Relaxed structures from a DFT study of Ru(EtCp)2 adsorbed on bare Ir(111)

They can include metastable forms and reference structures, such as a clean host or a free molecule. Learned potentials proposed many of the starting structures, and made any amorphous part.

A slab (C14H18Ir64Ru), relaxed in r2SCAN+rVV10 with the first 32 atoms held:
97
Lattice="10.8437 0 0 -5.4218 9.3909 0 0 0 31" pbc="T T F"
Ir 0 1.565 5
Ir 2.711 1.565 5
Ir 5.422 1.565 5
Ir 8.133 1.565 5
Ir -1.355 3.913 5
Ir 1.355 3.913 5
Ir 4.066 3.913 5
Ir 6.777 3.913 5
Ir -2.711 6.261 5
Ir 0 6.261 5
Ir 2.711 6.261 5
Ir 5.422 6.261 5
Ir -4.066 8.608 5
Ir -1.355 8.608 5
Ir 1.355 8.608 5
Ir 4.066 8.608 5
Ir 1.355 0.783 7.213
Ir 4.066 0.783 7.213
Ir 6.777 0.783 7.213
Ir 9.488 0.783 7.213
Ir 0 3.13 7.213
Ir 2.711 3.13 7.213
Ir 5.422 3.13 7.213
Ir 8.133 3.13 7.213
Ir -1.355 5.478 7.213
Ir 1.355 5.478 7.213
Ir 4.066 5.478 7.213
Ir 6.777 5.478 7.213
Ir -2.711 7.826 7.213
Ir 0 7.826 7.213
Ir 2.711 7.826 7.213
Ir 5.422 7.826 7.213
Ir -1.347 2.346 9.389
Ir 1.359 2.348 9.394
Ir 4.072 2.345 9.393
Ir 6.782 2.344 9.392
Ir -2.7 4.695 9.39
Ir 0.006 4.704 9.41
Ir 2.712 4.695 9.391
Ir 5.427 4.692 9.391
Ir -4.057 7.04 9.391
Ir -1.342 7.036 9.411
Ir 1.35 7.033 9.412
Ir 4.067 7.04 9.392
Ir -5.416 9.387 9.388
Ir -2.704 9.384 9.392
Ir 0.006 9.381 9.392
Ir 2.715 9.383 9.39
Ir 0.003 1.561 11.567
Ir 2.715 1.561 11.568
Ir 5.427 1.565 11.567
Ir 8.139 1.561 11.567
Ir -1.367 3.894 11.551
Ir 1.376 3.891 11.561
Ir 4.071 3.909 11.568
Ir 6.78 3.907 11.563
Ir -2.73 6.251 11.562
Ir 2.739 6.255 11.563
Ir 5.425 6.259 11.564
Ir -4.066 8.61 11.565
Ir -1.358 8.63 11.565
Ir 1.365 8.624 11.557
Ir 4.071 8.607 11.566
Ir 0.014 6.253 11.678
H -1.157 6.736 13.69
C 0.055 6.187 13.752
H -0.722 4.117 14.224
H -3.893 6.871 14.275
H 1.077 8.105 14.371
H 7.547 4.068 14.599
H 5.917 4.727 14.648
C -0.204 5.002 14.575
C 0.753 7.112 14.652
H -2.601 9.175 14.743
C 6.664 4.186 15.233
C -3.368 7.115 15.19
H 6.262 3.192 15.436
C -2.67 8.346 15.434
Ru -1.22 6.712 15.46
H 1.486 2.707 15.695
C 0.337 5.181 15.869
C 0.922 6.491 15.911
C -3.229 6.268 16.326
C 7.006 4.916 16.526
C 1.587 3.194 16.668
H 2.527 3.75 16.662
C -2.093 8.262 16.733
H 1.405 6.93 16.773
H -0.529 3.554 16.923
C 0.401 4.13 16.927
H 7.683 4.314 17.14
H 6.094 5.046 17.123
H -1.496 9.022 17.213
C -2.425 6.979 17.273
H 1.648 2.421 17.435
H 0.491 4.597 17.911
H -2.113 6.597 18.235

A slab (C14H18Ir64Ru), relaxed in r2SCAN+rVV10 with the first 32 atoms held:
97
Lattice="10.8437 0 0 -5.4218 9.3909 0 0 0 31" pbc="T T F"
Ir 0 1.565 5
Ir 2.711 1.565 5
Ir 5.422 1.565 5
Ir 8.133 1.565 5
Ir -1.355 3.913 5
Ir 1.355 3.913 5
Ir 4.066 3.913 5
Ir 6.777 3.913 5
Ir -2.711 6.261 5
Ir 0 6.261 5
Ir 2.711 6.261 5
Ir 5.422 6.261 5
Ir -4.066 8.608 5
Ir -1.355 8.608 5
Ir 1.355 8.608 5
Ir 4.066 8.608 5
Ir 1.355 0.783 7.213
Ir 4.066 0.783 7.213
Ir 6.777 0.783 7.213
Ir 9.488 0.783 7.213
Ir 0 3.13 7.213
Ir 2.711 3.13 7.213
Ir 5.422 3.13 7.213
Ir 8.133 3.13 7.213
Ir -1.355 5.478 7.213
Ir 1.355 5.478 7.213
Ir 4.066 5.478 7.213
Ir 6.777 5.478 7.213
Ir -2.711 7.826 7.213
Ir 0 7.826 7.213
Ir 2.711 7.826 7.213
Ir 5.422 7.826 7.213
Ir -1.349 2.344 9.387
Ir 1.361 2.344 9.389
Ir 4.072 2.345 9.391
Ir 6.785 2.345 9.388
Ir -2.705 4.69 9.389
Ir 0.006 4.695 9.395
Ir 2.716 4.692 9.392
Ir 5.427 4.691 9.391
Ir -4.061 7.04 9.395
Ir -1.352 7.044 9.401
Ir 1.359 7.039 9.392
Ir 4.073 7.04 9.39
Ir -5.415 9.388 9.391
Ir -2.702 9.386 9.407
Ir 0.005 9.389 9.395
Ir 2.718 9.389 9.387
Ir 0.002 1.567 11.562
Ir 2.717 1.575 11.563
Ir 5.431 1.573 11.56
Ir 8.139 1.564 11.565
Ir -1.352 3.906 11.563
Ir 1.363 3.908 11.565
Ir 4.071 3.91 11.568
Ir 6.783 3.909 11.566
Ir -2.712 6.247 11.561
Ir 0.007 6.248 11.567
Ir 2.721 6.255 11.563
Ir 5.422 6.253 11.564
Ir -4.072 8.603 11.57
Ir -1.345 8.607 11.591
Ir 1.378 8.612 11.55
Ir 4.067 8.605 11.563
H -4.112 8.53 13.72
H 4.55 0.216 14.202
H 1.006 7.662 14.216
H 2.446 1.279 14.336
C -1.062 8.55 14.323
C -0.051 7.523 14.393
C -0.702 6.29 14.717
C -2.325 7.96 14.701
C -3.64 8.647 14.738
H -0.223 5.325 14.801
C -2.093 6.56 14.9
H 0.829 1.174 15.015
C 1.828 0.737 15.061
H -2.852 5.831 15.144
H -4.322 8.108 15.402
H 6.512 0.833 15.485
H 2.247 0.904 16.056
H 6.911 2.416 16.154
C 6.719 1.374 16.41
Ru -0.924 7.726 16.356
H 7.637 0.964 16.836
H 4.669 1.754 16.967
C 5.553 1.263 17.386
H 1.686 8.114 17.571
C 0.636 8.117 17.819
C -0.237 9.25 17.754
C -1.541 8.798 18.147
H 2.999 0.027 18.213
C -0.123 6.98 18.236
H 5.796 1.809 18.306
H 0.257 5.979 18.372
C -1.472 7.403 18.442
H -2.291 6.779 18.764

A slab (C14H18Ir64Ru), relaxed in r2SCAN+rVV10 with the first 32 atoms held:
97
Lattice="10.8437 0 0 -5.4218 9.3909 0 0 0 31" pbc="T T F"
Ir 0 1.565 5
Ir 2.711 1.565 5
Ir 5.422 1.565 5
Ir 8.133 1.565 5
Ir -1.355 3.913 5
Ir 1.355 3.913 5
Ir 4.066 3.913 5
Ir 6.777 3.913 5
Ir -2.711 6.261 5
Ir 0 6.261 5
Ir 2.711 6.261 5
Ir 5.422 6.261 5
Ir -4.066 8.608 5
Ir -1.355 8.608 5
Ir 1.355 8.608 5
Ir 4.066 8.608 5
Ir 1.355 0.783 7.213
Ir 4.066 0.783 7.213
Ir 6.777 0.783 7.213
Ir 9.488 0.783 7.213
Ir 0 3.13 7.213
Ir 2.711 3.13 7.213
Ir 5.422 3.13 7.213
Ir 8.133 3.13 7.213
Ir -1.355 5.478 7.213
Ir 1.355 5.478 7.213
Ir 4.066 5.478 7.213
Ir 6.777 5.478 7.213
Ir -2.711 7.826 7.213
Ir 0 7.826 7.213
Ir 2.711 7.826 7.213
Ir 5.422 7.826 7.213
Ir -1.35 2.344 9.388
Ir 1.363 2.344 9.395
Ir 4.071 2.345 9.396
Ir 6.784 2.345 9.387
Ir -2.706 4.691 9.391
Ir 0.004 4.693 9.391
Ir 2.717 4.692 9.393
Ir 5.428 4.692 9.389
Ir -4.06 7.04 9.4
Ir -1.351 7.041 9.398
Ir 1.362 7.04 9.391
Ir 4.072 7.04 9.391
Ir -5.417 9.387 9.392
Ir -2.707 9.387 9.398
Ir 0.006 9.389 9.391
Ir 2.716 9.388 9.389
Ir -0.003 1.567 11.557
Ir 2.72 1.567 11.57
Ir 5.434 1.564 11.561
Ir 8.138 1.562 11.565
Ir -1.347 3.904 11.563
Ir 1.361 3.915 11.565
Ir 4.072 3.914 11.565
Ir 6.779 3.906 11.562
Ir -2.704 6.249 11.571
Ir 0.013 6.255 11.565
Ir 2.716 6.258 11.567
Ir 5.417 6.253 11.563
Ir -4.068 8.605 11.574
Ir -1.341 8.607 11.564
Ir 1.363 8.606 11.566
Ir 4.065 8.604 11.563
H -2.683 6.267 13.655
H 0.927 1.608 14.405
C 1.677 0.835 14.493
H 5.887 8.332 14.484
C -3.988 8.812 14.504
C 3.093 1.038 14.573
H 3.6 1.991 14.578
H -0.393 6.55 14.554
C -2.546 6.663 14.707
C -2.726 8.134 14.662
C -1.703 9.143 14.668
H -0.641 8.968 14.756
H -1.149 5.095 15.196
C -1.197 6.185 15.202
H -3.374 6.201 15.253
H 9.892 0.118 16.186
H -1.008 6.543 16.218
Ru 2.377 0.032 16.384
H 3.136 8.85 17.141
C 4.111 9.335 17.203
H 5.154 7.476 17.541
H 9.388 0.917 17.677
H 0.755 1.865 17.962
C 5.094 8.473 17.987
C 1.429 1.029 18.07
C -4.366 9.037 18.074
C 2.849 1.118 18.213
H 3.428 2.028 18.239
C -3.16 8.277 18.225
H -3.104 7.199 18.266
C -2.057 9.181 18.311
H -1.019 8.911 18.426
H 4.714 8.327 19.006

A slab (C14H18Ir64Ru), relaxed in r2SCAN+rVV10 with the first 32 atoms held:
97
Lattice="10.8437 0 0 -5.4218 9.3909 0 0 0 31" pbc="T T F"
Ir 0 1.565 5
Ir 2.711 1.565 5
Ir 5.422 1.565 5
Ir 8.133 1.565 5
Ir -1.355 3.913 5
Ir 1.355 3.913 5
Ir 4.066 3.913 5
Ir 6.777 3.913 5
Ir -2.711 6.261 5
Ir 0 6.261 5
Ir 2.711 6.261 5
Ir 5.422 6.261 5
Ir -4.066 8.608 5
Ir -1.355 8.608 5
Ir 1.355 8.608 5
Ir 4.066 8.608 5
Ir 1.355 0.783 7.213
Ir 4.066 0.783 7.213
Ir 6.777 0.783 7.213
Ir 9.488 0.783 7.213
Ir 0 3.13 7.213
Ir 2.711 3.13 7.213
Ir 5.422 3.13 7.213
Ir 8.133 3.13 7.213
Ir -1.355 5.478 7.213
Ir 1.355 5.478 7.213
Ir 4.066 5.478 7.213
Ir 6.777 5.478 7.213
Ir -2.711 7.826 7.213
Ir 0 7.826 7.213
Ir 2.711 7.826 7.213
Ir 5.422 7.826 7.213
Ir -1.349 2.342 9.387
Ir 1.361 2.347 9.395
Ir 4.072 2.344 9.393
Ir 6.782 2.344 9.394
Ir -2.705 4.694 9.389
Ir 0.001 4.697 9.401
Ir 2.713 4.694 9.393
Ir 5.427 4.692 9.393
Ir -4.058 7.042 9.387
Ir -1.343 7.037 9.41
Ir 1.356 7.036 9.403
Ir 4.075 7.042 9.387
Ir -5.414 9.387 9.386
Ir -2.705 9.387 9.388
Ir 0.006 9.385 9.392
Ir 2.716 9.387 9.391
Ir 0.002 1.56 11.565
Ir 2.716 1.557 11.563
Ir 5.427 1.562 11.568
Ir 8.14 1.563 11.568
Ir -1.37 3.898 11.554
Ir 1.366 3.896 11.557
Ir 4.075 3.908 11.567
Ir 6.783 3.91 11.569
Ir -2.72 6.253 11.562
Ir 0.012 6.257 11.615
Ir 2.741 6.265 11.55
Ir 5.431 6.261 11.565
Ir -4.062 8.606 11.564
Ir -1.356 8.618 11.563
Ir 1.365 8.622 11.558
Ir 4.074 8.608 11.563
H 3.714 3.982 13.901
H -0.938 6.1 14.042
C 0.144 6.076 14.111
H 0.593 3.86 14.206
C 0.938 4.879 14.332
H 0.672 8.24 14.444
C 0.974 7.203 14.482
C 2.26 5.274 14.718
C 2.271 6.708 14.791
C 3.42 4.357 14.907
H 5.036 5.793 14.922
H 3.128 7.314 15.042
H -1.726 4.029 15.193
H 3.095 3.464 15.45
C 4.637 4.993 15.553
H 5.429 4.254 15.679
H 7.985 2.912 15.952
C 8.591 3.804 16.123
Ru 0.784 5.911 16.22
H 7.911 4.634 16.326
H 4.394 5.413 16.533
H -0.607 2.748 17.032
C -1.273 3.583 17.271
H -1.825 6.516 17.353
C -0.434 4.774 17.616
C -0.851 6.149 17.639
C 0.933 4.75 18.045
H 1.543 3.864 18.134
C 0.243 6.955 18.068
H -1.829 3.281 18.169
H 0.237 8.029 18.173
C 1.354 6.091 18.31
H 2.335 6.395 18.644

A slab (C14H18Ir64Ru), relaxed in r2SCAN+rVV10 with the first 32 atoms held:
97
Lattice="10.8437 0 0 -5.4218 9.3909 0 0 0 31" pbc="T T F"
Ir 0 1.565 5
Ir 2.711 1.565 5
Ir 5.422 1.565 5
Ir 8.133 1.565 5
Ir -1.355 3.913 5
Ir 1.355 3.913 5
Ir 4.066 3.913 5
Ir 6.777 3.913 5
Ir -2.711 6.261 5
Ir 0 6.261 5
Ir 2.711 6.261 5
Ir 5.422 6.261 5
Ir -4.066 8.608 5
Ir -1.355 8.608 5
Ir 1.355 8.608 5
Ir 4.066 8.608 5
Ir 1.355 0.783 7.213
Ir 4.066 0.783 7.213
Ir 6.777 0.783 7.213
Ir 9.488 0.783 7.213
Ir 0 3.13 7.213
Ir 2.711 3.13 7.213
Ir 5.422 3.13 7.213
Ir 8.133 3.13 7.213
Ir -1.355 5.478 7.213
Ir 1.355 5.478 7.213
Ir 4.066 5.478 7.213
Ir 6.777 5.478 7.213
Ir -2.711 7.826 7.213
Ir 0 7.826 7.213
Ir 2.711 7.826 7.213
Ir 5.422 7.826 7.213
Ir -1.35 2.346 9.396
Ir 1.362 2.344 9.389
Ir 4.077 2.342 9.38
Ir 6.792 2.344 9.384
Ir -2.71 4.714 9.401
Ir 0.003 4.7 9.387
Ir 2.715 4.699 9.395
Ir 5.426 4.695 9.388
Ir -4.061 7.049 9.409
Ir -1.373 7.037 9.404
Ir 1.358 7.044 9.408
Ir 4.073 7.038 9.395
Ir -5.417 9.382 9.409
Ir -2.722 9.381 9.417
Ir 0.002 9.377 9.386
Ir 2.73 9.371 9.405
Ir -0.02 1.612 11.544
Ir 6.785 3.875 11.544
Ir 5.403 6.2 11.537
Ir 5.447 1.548 11.559
Ir 2.744 1.561 11.571
Ir 8.133 1.573 11.572
Ir -1.356 3.925 11.568
Ir 1.327 3.945 11.588
Ir 4.096 3.896 11.578
Ir -0.034 6.253 11.569
Ir 2.674 6.252 11.602
Ir -1.305 8.619 11.552
Ir 1.383 8.602 11.623
Ir 4.077 8.582 11.637
Ir -2.75 6.244 11.725
Ir -4.007 8.695 11.737
H 2.714 3.19 12.588
C 5.637 6.462 13.575
C 4.963 7.804 13.551
C -3.71 6.633 13.68
H -0.106 1.426 13.769
Ru 2.871 7.979 13.762
C -3.53 8.088 13.807
C -4.783 8.783 13.8
H 5.162 5.651 14.121
H -2.615 8.522 14.189
H 2.412 1.499 14.299
H 8.038 1.908 14.326
H 0.691 6.161 14.348
H -3.165 5.984 14.366
C 0.397 0.72 14.466
H 0.204 8.782 14.698
H 6.346 1.756 14.766
C 1.337 6.868 14.851
C 1.077 8.251 15.048
C 1.63 1.378 15.056
H 10.485 0.552 15.244
C 7.346 1.92 15.174
H 1.386 2.373 15.434
H 3.111 5.609 15.399
C 2.635 6.578 15.39
H 7.371 2.918 15.617
C 2.197 8.839 15.722
H 2.04 0.787 15.879
C 3.147 7.795 15.939
C 7.727 0.86 16.201
H 4.107 7.921 16.417
H 8.743 1.036 16.564
H 7.072 0.952 17.078

A slab (C14H18Ir64Ru), relaxed in r2SCAN+rVV10 with the first 32 atoms held:
97
Lattice="10.8437 0 0 -5.4218 9.3909 0 0 0 31" pbc="T T F"
Ir 0 1.565 5
Ir 2.711 1.565 5
Ir 5.422 1.565 5
Ir 8.133 1.565 5
Ir -1.355 3.913 5
Ir 1.355 3.913 5
Ir 4.066 3.913 5
Ir 6.777 3.913 5
Ir -2.711 6.261 5
Ir 0 6.261 5
Ir 2.711 6.261 5
Ir 5.422 6.261 5
Ir -4.066 8.608 5
Ir -1.355 8.608 5
Ir 1.355 8.608 5
Ir 4.066 8.608 5
Ir 1.355 0.783 7.213
Ir 4.066 0.783 7.213
Ir 6.777 0.783 7.213
Ir 9.488 0.783 7.213
Ir 0 3.13 7.213
Ir 2.711 3.13 7.213
Ir 5.422 3.13 7.213
Ir 8.133 3.13 7.213
Ir -1.355 5.478 7.213
Ir 1.355 5.478 7.213
Ir 4.066 5.478 7.213
Ir 6.777 5.478 7.213
Ir -2.711 7.826 7.213
Ir 0 7.826 7.213
Ir 2.711 7.826 7.213
Ir 5.422 7.826 7.213
Ir -1.348 2.35 9.394
Ir 4.078 2.344 9.389
Ir 6.792 2.337 9.39
Ir 1.357 2.354 9.39
Ir -2.692 4.69 9.383
Ir 0.02 4.704 9.412
Ir 2.707 4.712 9.414
Ir 5.423 4.685 9.376
Ir -1.329 7.027 9.417
Ir 1.364 7.038 9.407
Ir 4.064 7.039 9.394
Ir 6.774 7.039 9.4
Ir -2.719 9.377 9.402
Ir 0.012 9.376 9.391
Ir 2.701 9.388 9.402
Ir 5.402 9.385 9.406
Ir 0.03 1.598 11.551
Ir 2.712 1.57 11.56
Ir 5.412 1.569 11.553
Ir 8.148 1.601 11.632
Ir -1.365 3.923 11.553
Ir 1.39 3.926 11.64
Ir 4.125 3.859 11.556
Ir 6.791 3.917 11.553
Ir 5.524 6.202 11.576
Ir -2.698 6.261 11.565
Ir -4.1 8.618 11.588
Ir -1.397 8.64 11.553
Ir 1.324 8.667 11.591
Ir 4.069 8.656 11.603
Ir 2.809 6.181 11.84
Ir -0.064 6.31 11.791
C 2.808 7.729 13.138
H 8.115 1.601 13.221
C 1.819 5.066 13.305
C 1.526 8.15 13.64
Ru 4.678 7.262 13.689
C 0.606 5.721 13.813
C 0.448 7.149 13.77
H -0.979 3.186 13.979
H 2.447 4.544 14.031
H -0.436 7.529 14.279
H 1.466 9.007 14.31
H 4.631 4.068 14.491
H 7.175 5.968 14.592
H 0.595 3.022 14.746
C -0.374 3.518 14.83
H -3.863 8.653 14.829
C -0.245 5.03 14.866
H -1.237 5.493 14.857
C 6.332 6.51 14.997
C 6.221 7.933 15.097
C 5.118 5.913 15.441
C 4.845 4.44 15.503
C 4.93 8.228 15.635
H -0.868 3.168 15.74
H 5.771 3.936 15.798
H 0.211 5.319 15.826
C 4.246 6.988 15.828
H 4.537 9.215 15.827
H 2.774 4.521 16.169
H 3.243 6.875 16.209
H 3.568 2.976 16.447
C 3.72 4.056 16.455
H 3.945 4.363 17.479

The free adsorbate (C14H18Ru), relaxed in r2SCAN+rVV10:
33
C14H18Ru
Ru 0.038 0.888 -0.205
C -1.967 1.705 -0.458
C -2.023 0.605 0.458
C -2.847 -0.638 0.328
C -3.077 -1.084 -1.11
C -1.2 0.95 1.58
C -0.642 2.245 1.355
C -1.117 2.712 0.092
H -2.478 1.764 -1.407
H -2.359 -1.437 0.893
H -3.816 -0.469 0.814
H -3.64 -0.338 -1.672
H -3.642 -2.016 -1.143
H -2.123 -1.236 -1.619
H -1.037 0.329 2.448
H 0.018 2.778 2.022
H -0.878 3.66 -0.365
C 2.21 0.816 -0.341
C 1.718 -0.474 0.042
C 2.1 -1.239 1.267
C 3.362 -2.077 1.048
C 0.884 -0.941 -1.026
C 0.852 0.058 -2.047
C 1.675 1.146 -1.623
H 2.872 1.432 0.25
H 2.258 -0.541 2.094
H 1.27 -1.888 1.56
H 4.206 -1.442 0.775
H 3.214 -2.795 0.239
H 3.629 -2.63 1.949
H 0.373 -1.892 -1.048
H 0.308 -0.001 -2.978
H 1.859 2.054 -2.175

A slab (C14H18Ir64Ru), relaxed in rev-vdW-DF2 with the first 32 atoms held:
97
Lattice="10.9141 0 0 -5.4571 9.4519 0 0 0 31.2015" pbc="T T F"
Ir 0 1.575 5.032
Ir 2.729 1.575 5.032
Ir 5.457 1.575 5.032
Ir 8.186 1.575 5.032
Ir -1.364 3.938 5.032
Ir 1.364 3.938 5.032
Ir 4.092 3.938 5.032
Ir 6.821 3.938 5.032
Ir -2.729 6.302 5.032
Ir 0 6.302 5.032
Ir 2.729 6.302 5.032
Ir 5.457 6.302 5.032
Ir -4.092 8.664 5.032
Ir -1.364 8.664 5.032
Ir 1.364 8.664 5.032
Ir 4.092 8.664 5.032
Ir 1.364 0.788 7.26
Ir 4.092 0.788 7.26
Ir 6.821 0.788 7.26
Ir 9.55 0.788 7.26
Ir 0 3.15 7.26
Ir 2.729 3.15 7.26
Ir 5.457 3.15 7.26
Ir 8.186 3.15 7.26
Ir -1.364 5.514 7.26
Ir 1.364 5.514 7.26
Ir 4.092 5.514 7.26
Ir 6.821 5.514 7.26
Ir -2.729 7.877 7.26
Ir 0 7.877 7.26
Ir 2.729 7.877 7.26
Ir 5.457 7.877 7.26
Ir -5.452 9.449 9.45
Ir -1.357 2.362 9.45
Ir 1.367 2.363 9.454
Ir 4.098 2.36 9.453
Ir 6.826 2.36 9.452
Ir -2.719 4.726 9.451
Ir 0.006 4.737 9.472
Ir 2.729 4.726 9.452
Ir 5.461 4.723 9.452
Ir -4.085 7.087 9.451
Ir -1.351 7.082 9.472
Ir 1.358 7.08 9.473
Ir 4.093 7.086 9.453
Ir -2.722 9.446 9.453
Ir 0.005 9.444 9.452
Ir 2.733 9.445 9.451
Ir 0.002 1.572 11.643
Ir 2.732 1.572 11.643
Ir 5.462 1.576 11.643
Ir 8.191 1.571 11.642
Ir -1.376 3.92 11.627
Ir 1.384 3.917 11.638
Ir 4.098 3.936 11.643
Ir 6.823 3.933 11.639
Ir -2.75 6.294 11.637
Ir 2.757 6.295 11.637
Ir 5.461 6.301 11.64
Ir -4.093 8.665 11.641
Ir -1.368 8.687 11.642
Ir 1.373 8.682 11.631
Ir 4.096 8.664 11.642
Ir 0.014 6.294 11.749
C 0.06 6.223 13.842
H -1.006 6.974 13.777
H -1.074 4.313 14.315
H 1.445 7.919 14.448
H -3.669 7.608 14.466
C -0.387 5.087 14.662
C 0.948 6.991 14.731
H 7.338 4.684 14.77
H 5.856 5.65 14.823
H 3.486 0.194 14.951
C 6.493 4.975 15.414
C -3.092 7.737 15.382
H 5.903 4.071 15.627
Ru -1.048 6.943 15.601
C -2.176 8.821 15.632
H 0.978 2.507 15.698
C 0.224 5.139 15.942
C 1.041 6.324 15.98
C -3.089 6.853 16.506
C 1.167 2.958 16.684
H 2.19 3.362 16.673
C 6.977 5.632 16.706
H 1.632 6.652 16.833
C -1.595 8.607 16.92
H -0.874 3.639 16.99
C 0.143 4.066 16.982
H 7.539 4.907 17.319
H 6.102 5.928 17.316
H 1.118 2.163 17.442
C -2.146 7.39 17.449
H -0.859 9.243 17.406
H 0.324 4.495 17.981
H -1.891 6.938 18.406

A slab (C14H18Ir64Ru), relaxed in vdW-DF2 with the first 32 atoms held:
97
Lattice="11.2731 0 0 -5.6365 9.7628 0 0 0 32.2276" pbc="T T F"
Ir 0 1.627 5.198
Ir 2.818 1.627 5.198
Ir 5.637 1.627 5.198
Ir 8.455 1.627 5.198
Ir -1.409 4.068 5.198
Ir 1.409 4.068 5.198
Ir 4.227 4.068 5.198
Ir 7.045 4.068 5.198
Ir -2.818 6.509 5.198
Ir 0 6.509 5.198
Ir 2.818 6.509 5.198
Ir 5.637 6.509 5.198
Ir -4.227 8.949 5.198
Ir -1.409 8.949 5.198
Ir 1.409 8.949 5.198
Ir 4.227 8.949 5.198
Ir 1.409 0.814 7.499
Ir 4.227 0.814 7.499
Ir 7.045 0.814 7.499
Ir 9.864 0.814 7.499
Ir 0 3.254 7.499
Ir 2.818 3.254 7.499
Ir 5.637 3.254 7.499
Ir 8.455 3.254 7.499
Ir -1.409 5.695 7.499
Ir 1.409 5.695 7.499
Ir 4.227 5.695 7.499
Ir 7.045 5.695 7.499
Ir -2.818 8.136 7.499
Ir 0 8.136 7.499
Ir 2.818 8.136 7.499
Ir 5.637 8.136 7.499
Ir -1.408 2.439 9.759
Ir 1.411 2.438 9.758
Ir 4.229 2.44 9.761
Ir 7.047 2.439 9.761
Ir -2.817 4.881 9.759
Ir 0.002 4.881 9.758
Ir 2.821 4.881 9.758
Ir 5.639 4.881 9.76
Ir -4.227 7.322 9.759
Ir -1.407 7.322 9.76
Ir 1.411 7.322 9.761
Ir 4.23 7.322 9.759
Ir -5.635 9.761 9.761
Ir -2.817 9.761 9.761
Ir 0.002 9.762 9.761
Ir 2.82 9.761 9.761
Ir 0 1.627 12.024
Ir 2.821 1.625 12.025
Ir 5.638 1.625 12.025
Ir 8.457 1.625 12.024
Ir -1.406 4.065 12.019
Ir 1.413 4.065 12.014
Ir 4.231 4.066 12.024
Ir 7.046 4.066 12.023
Ir -2.818 6.509 12.019
Ir 0.003 6.508 12.023
Ir 2.822 6.51 12.023
Ir 5.638 6.508 12.025
Ir -4.226 8.948 12.026
Ir -1.407 8.948 12.026
Ir 1.411 8.948 12.027
Ir 4.23 8.948 12.026
H 1.377 4.481 14.63
H -2.428 5.799 14.784
H 7.24 3.941 15.097
H -0.262 2.328 15.226
H 2.096 1.427 15.385
H -1.057 8.04 15.362
H 8.679 3.041 15.586
C 1.37 4.552 15.708
H 0.898 0.194 15.793
C -2.19 6.147 15.778
C 7.703 3.396 15.925
C 1.329 1.147 16.112
H 7.076 2.525 16.131
H 2.449 6.483 16.081
C -1.456 7.343 16.083
C 0.231 2.24 16.2
C 1.942 5.617 16.478
C 0.8 3.579 16.6
H -0.536 1.932 16.919
Ru -0.283 5.578 16.876
C -2.565 5.504 17.008
H 1.815 0.999 17.081
C 7.828 4.284 17.178
H 6.826 4.628 17.468
C -1.367 7.449 17.511
C 1.017 4.064 17.938
C 1.721 5.316 17.865
H 8.2 3.691 18.02
C -2.04 6.313 18.078
H -0.885 8.242 18.06
H 2.038 5.916 18.703
H 0.717 3.559 18.843
H -2.159 6.109 19.131

A slab (C14H18Ir64Ru), relaxed in rev-vdW-DF2 with the first 32 atoms held:
97
Lattice="10.9141 0 0 -5.4571 9.4519 0 0 0 31.2015" pbc="T T F"
Ir 0 1.575 5.032
Ir 2.729 1.575 5.032
Ir 5.457 1.575 5.032
Ir 8.186 1.575 5.032
Ir -1.364 3.938 5.032
Ir 1.364 3.938 5.032
Ir 4.092 3.938 5.032
Ir 6.821 3.938 5.032
Ir -2.729 6.302 5.032
Ir 0 6.302 5.032
Ir 2.729 6.302 5.032
Ir 5.457 6.302 5.032
Ir -4.092 8.664 5.032
Ir -1.364 8.664 5.032
Ir 1.364 8.664 5.032
Ir 4.092 8.664 5.032
Ir 1.364 0.788 7.26
Ir 4.092 0.788 7.26
Ir 6.821 0.788 7.26
Ir 9.55 0.788 7.26
Ir 0 3.15 7.26
Ir 2.729 3.15 7.26
Ir 5.457 3.15 7.26
Ir 8.186 3.15 7.26
Ir -1.364 5.514 7.26
Ir 1.364 5.514 7.26
Ir 4.092 5.514 7.26
Ir 6.821 5.514 7.26
Ir -2.729 7.877 7.26
Ir 0 7.877 7.26
Ir 2.729 7.877 7.26
Ir 5.457 7.877 7.26
Ir 4.103 2.359 9.448
Ir -2.711 4.722 9.444
Ir 5.457 4.716 9.436
Ir -1.358 2.365 9.456
Ir 1.366 2.37 9.451
Ir 6.835 2.353 9.452
Ir 0.02 4.735 9.474
Ir 2.724 4.742 9.475
Ir -1.337 7.073 9.479
Ir 1.373 7.084 9.47
Ir 4.09 7.085 9.456
Ir 6.818 7.086 9.461
Ir -2.739 9.439 9.461
Ir 0.01 9.438 9.451
Ir 2.717 9.45 9.464
Ir 5.438 9.446 9.466
Ir 0.028 1.607 11.627
Ir 2.728 1.581 11.635
Ir 5.445 1.578 11.629
Ir -1.373 3.948 11.628
Ir 4.151 3.884 11.631
Ir 6.835 3.942 11.628
Ir -2.715 6.301 11.641
Ir -1.408 8.698 11.629
Ir 8.199 1.612 11.703
Ir 1.395 3.953 11.715
Ir 5.56 6.24 11.65
Ir -4.128 8.673 11.665
Ir 1.33 8.726 11.661
Ir 4.094 8.715 11.682
Ir 2.828 6.219 11.913
Ir -0.063 6.352 11.863
C 2.83 7.778 13.212
H 8.164 1.62 13.307
C 1.831 5.104 13.388
C 1.546 8.2 13.719
C 0.463 7.199 13.849
Ru 4.703 7.305 13.771
C 0.618 5.764 13.898
H -0.988 3.242 14.075
H 2.459 4.575 14.12
H -0.425 7.586 14.364
H 1.488 9.063 14.394
H 4.698 4.087 14.499
H 7.253 6.093 14.699
H 0.593 3.051 14.852
C -0.376 3.566 14.935
C -0.226 5.08 14.969
H -1.221 5.558 14.979
H -3.982 8.771 15.007
C 6.369 6.588 15.1
C 6.193 8.007 15.237
C 4.962 4.433 15.516
C 5.171 5.923 15.5
H 5.933 3.954 15.731
C 4.876 8.23 15.759
H -0.88 3.219 15.851
H 0.254 5.366 15.928
C 4.24 6.952 15.896
H 4.434 9.199 15.976
H 2.919 4.378 16.299
H 3.228 6.785 16.258
H 3.818 2.862 16.48
C 3.912 3.956 16.519
H 4.177 4.243 17.548
